Relaxed structures from a DFT study of a regular Ga-O bond near the interface of Al2O3 on GaN(0001)

They can include metastable forms and reference structures, such as a clean host or a free molecule. Learned potentials proposed many of the starting structures, and made any amorphous part.

A reaction's end (Al52Ga75H6N75O79), relaxed in HSE06:
287
Lattice="11.4785 0 0 -0.4415 11.47 0 -0.3313 -0.3754 23.6772" pbc="T T T"
N 7.861 5.496 0.045
N 0.791 10.087 0.034
N 8.745 2.455 0.117
N 2.529 4.008 0.075
N 10.955 4.785 0.125
N 6.541 0.174 0.229
N 0.338 1.689 0.189
N 4.746 6.267 0.163
N 6.961 8.554 0.15
N 3.902 9.366 0.183
N 1.685 7.065 0.255
N 10.043 7.832 0.299
N 9.152 10.885 0.285
Ga 5.162 1.482 0.673
Ga 2.16 2.198 0.696
Ga 7.361 3.737 0.68
Ga 2.544 10.63 0.738
Ga 10.479 3.01 0.771
Ga 4.313 4.474 0.75
Ga 1.226 5.246 0.798
Ga 9.579 6.003 0.805
Ga 6.554 6.751 0.77
Ga 3.483 7.575 0.817
Ga 0.342 8.358 0.834
Ga 5.669 9.831 0.819
Ga 10.965 11.34 0.792
Ga 8.302 0.732 0.853
Ga 8.682 9.082 0.888
N 5.198 1.454 2.659
N 2.124 2.214 2.662
N 10.512 2.984 2.718
N 7.408 3.74 2.676
N 4.32 4.5 2.707
N 1.239 5.272 2.738
N 6.543 6.797 2.728
N 2.553 10.635 2.7
N 10.963 11.387 2.733
N 8.298 0.703 2.776
N 9.623 6.025 2.751
N 3.451 7.571 2.751
N 0.365 8.341 2.765
N 8.733 9.099 2.806
N 5.663 9.866 2.753
Ga 3.444 0.952 3.332
Ga 0.367 1.713 3.35
Ga 5.652 3.228 3.333
Ga 6.519 0.195 3.365
Ga 8.74 2.495 3.37
Ga 2.563 3.987 3.353
Ga 10.952 4.76 3.383
Ga 7.854 5.511 3.362
Ga 4.778 6.282 3.356
Ga 1.687 7.054 3.387
Ga 10.07 7.813 3.388
Ga 6.967 8.578 3.404
Ga 3.885 9.368 3.358
Ga 0.808 10.125 3.392
Ga 9.188 10.893 3.39
N 6.537 0.198 5.312
N 3.447 0.964 5.286
N 0.37 1.722 5.303
N 8.761 2.487 5.324
N 5.664 3.244 5.291
N 2.565 3.998 5.306
N 10.959 4.767 5.331
N 7.875 5.536 5.312
N 4.787 6.302 5.306
N 1.69 7.056 5.332
N 10.085 7.824 5.335
N 6.991 8.603 5.345
N 3.896 9.373 5.303
N 0.807 10.129 5.333
N 9.199 10.896 5.332
Ga 5.208 1.467 5.943
Ga 7.429 3.759 5.948
Ga 4.333 4.517 5.929
Ga 3.464 7.585 5.933
Ga 2.58 10.653 5.941
Ga -0.075 -0.053 5.959
Ga 8.309 0.698 5.956
Ga 2.126 2.223 5.971
Ga 10.53 2.986 5.978
Ga 1.246 5.268 5.968
Ga 9.638 6.043 5.972
Ga 6.557 6.811 5.952
Ga 0.37 8.339 5.97
Ga 8.771 9.108 5.972
Ga 5.66 9.884 5.957
N -0.066 -0.042 7.9
N 8.32 0.693 7.907
N 5.208 1.478 7.887
N 2.124 2.231 7.933
N 10.543 2.986 7.94
N 7.442 3.772 7.894
N 4.333 4.536 7.875
N 1.242 5.263 7.924
N 9.649 6.052 7.927
N 6.581 6.837 7.895
N 3.477 7.598 7.874
N 0.394 8.344 7.921
N 8.806 9.112 7.924
N 5.67 9.897 7.904
N 2.591 10.668 7.876
Ga 6.541 0.223 8.543
Ga 8.76 2.48 8.528
Ga 5.664 3.262 8.495
Ga 4.808 6.324 8.488
Ga 1.729 7.047 8.51
Ga 7.021 8.638 8.521
Ga 3.892 9.389 8.526
Ga 0.83 10.162 8.505
Ga 3.454 0.965 8.573
Ga 0.375 1.703 8.62
Ga 2.588 4.01 8.565
Ga 10.947 4.777 8.593
Ga 7.883 5.554 8.563
Ga 10.119 7.82 8.588
Ga 9.226 10.906 8.567
N 5.667 3.285 10.417
N 4.839 6.346 10.411
N 1.775 7 10.448
N 0.85 10.187 10.415
N 6.522 0.265 10.489
N 3.434 0.978 10.526
N 8.756 2.486 10.46
N 2.615 4.02 10.541
N 7.873 5.568 10.525
N 7.055 8.694 10.457
N 3.881 9.407 10.471
N 9.253 10.915 10.52
N 0.37 1.684 10.62
N 10.92 4.774 10.574
N 10.184 7.806 10.569
Ga 0.536 8.378 11.027
Ga 5.67 9.94 11.05
Ga 8.311 0.702 11.15
Ga 5.188 1.546 11.145
Ga 10.485 2.958 11.127
Ga 7.419 3.754 11.054
Ga 4.412 4.582 11.057
Ga 1.248 5.269 11.106
Ga 6.566 6.899 11.078
Ga 3.52 7.607 11.067
Ga 8.85 9.137 11.115
Ga 2.148 2.251 11.215
Ga 2.564 10.665 11.186
Ga -0.029 -0.156 11.26
Ga 9.598 6.059 11.29
H 1.449 8.68 12.323
H 8.36 0.671 12.691
O 6.653 7.424 12.842
O 4.859 1.895 12.922
O 7.305 3.368 12.873
O 4.806 4.75 12.912
O 3.962 7.507 12.858
O 5.376 10.004 12.872
O 1.037 5.098 12.951
O 9.159 8.98 12.961
O 1.813 2.488 13.068
O 10.343 2.965 13.058
O 9.033 6.136 13.136
O -0.201 10.715 13.076
O 2.578 10.929 13.089
H 0.884 8.162 13.283
Al 5.594 3.275 13.74
Al 8.202 7.701 13.696
Al 0.425 3.575 13.789
Al 5.343 8.39 13.802
Al 8.69 2.865 13.871
Al 4.121 6.072 13.878
O 0.188 7.768 13.886
Al 4.19 10.878 13.899
Al 10.578 9.328 14.147
Al 1.578 -0.196 14.306
Al 0.844 6.198 14.395
Al 2.765 2.478 14.586
O 8.583 1.306 14.758
O 11.015 5.005 14.825
O 2.602 6.104 14.765
Al 9.239 5.675 14.913
O 6.973 8.641 14.879
O 4.239 9.406 14.949
O 5.448 0.455 15.043
O 4.102 3.575 15.021
O 5.142 6.875 15.037
O 0.315 0.902 15.088
O 8.854 3.967 15.196
O 9.464 7.541 15.171
O 2.932 0.837 15.277
O 6.577 2.944 15.251
O 0.721 9.855 15.326
O 9.439 10.258 15.282
Al 10.083 0.535 15.379
O 1.297 3.207 15.401
Al 6.95 1.156 15.603
O 7.496 5.898 15.787
Al 7.944 9.639 15.984
Al 6.504 7.326 16.142
Al 7.402 4.168 16.337
O 0.792 6.344 16.421
Al 4.418 0.84 16.516
Al 2.515 6.467 16.484
Al 0.585 1.954 16.641
Al -0.206 4.935 16.599
Al 4.039 9.147 16.638
O 7.215 11.092 16.563
Al 4.327 3.927 16.751
O 2.536 8.199 16.838
O 10.286 1.419 16.869
Al 0.98 9.185 16.901
O 9.776 5.787 17.044
Al 9.556 7.559 17.031
O 7.934 8.294 17.147
O 6.089 1.412 17.227
O 3.775 2.362 17.344
O 5.279 8.031 17.346
O 5.887 4.469 17.422
O 10.801 8.782 17.439
O 3.222 5.195 17.456
O 3.917 10.73 17.453
O -0.042 3.509 17.571
O 8.486 3.786 17.805
Al 7.104 0.352 18.087
O 1.435 1.337 18.099
Al 9.531 2.423 18.069
O 1.542 9.852 18.503
Al 9.049 5.317 18.729
O 8.459 1.15 18.781
O 9.665 7.209 19.047
Al 3.348 2.332 19.057
Al 5.044 7.667 19.069
Al 10.247 9.248 19.115
Al 1.493 -0.027 19.217
Al 5.877 4.634 19.239
O 5.867 10.759 19.241
O -0.659 10.969 19.312
Al 0.288 3.424 19.425
O 2.122 3.649 19.385
Al 2.897 5.309 19.375
O 4.622 6.003 19.444
O 1.607 6.623 19.362
O 3.71 8.786 19.424
O 8.662 10.088 19.356
Al 4.045 10.628 19.35
O 10.533 2.155 19.54
O 10.684 4.928 19.512
O 3.367 0.597 19.606
Al 1.908 8.427 19.648
Al 9.833 0.451 19.688
O 4.818 3.262 19.721
O 7.523 5.19 19.73
Al -0.24 6.649 19.851
O 6.471 8.077 19.941
Al 7.088 9.666 19.861
O 0.094 8.478 20.096
O 1.558 -0.291 21.141
O 0.522 3.596 21.332
O 3.01 5.153 21.298
O 3.944 10.605 21.312
O 9.299 0.604 21.42
O 6.729 2.082 21.367
O 3.391 2.279 21.543
O 5.792 4.773 21.544
O 2.019 8.621 21.467
Al 5.245 2.936 21.597
O 8.951 3.847 21.598
O 10.774 6.312 21.586
O 7.224 9.744 21.63
Al 3.145 0.445 21.675
Al 7.593 5.123 21.673
O 8.008 6.913 21.735
O 4.814 7.64 21.747
O 10.011 9.25 21.749
Al 0.459 9.58 21.767
Al 8.345 2.121 21.91
Al 2.226 3.641 21.864
Al 10.595 4.509 21.919
Al 6.617 8.059 21.893
Al 4.46 5.896 21.977
Al 3.642 8.993 22.006
Al 8.745 10.458 22.147
Al 9.612 7.519 22.156
H -0.017 1.296 22.848
H 6.249 -0.228 22.887
H 1.35 6.719 22.915
N 3.093 0.513 23.647
N 5.26 2.866 23.656
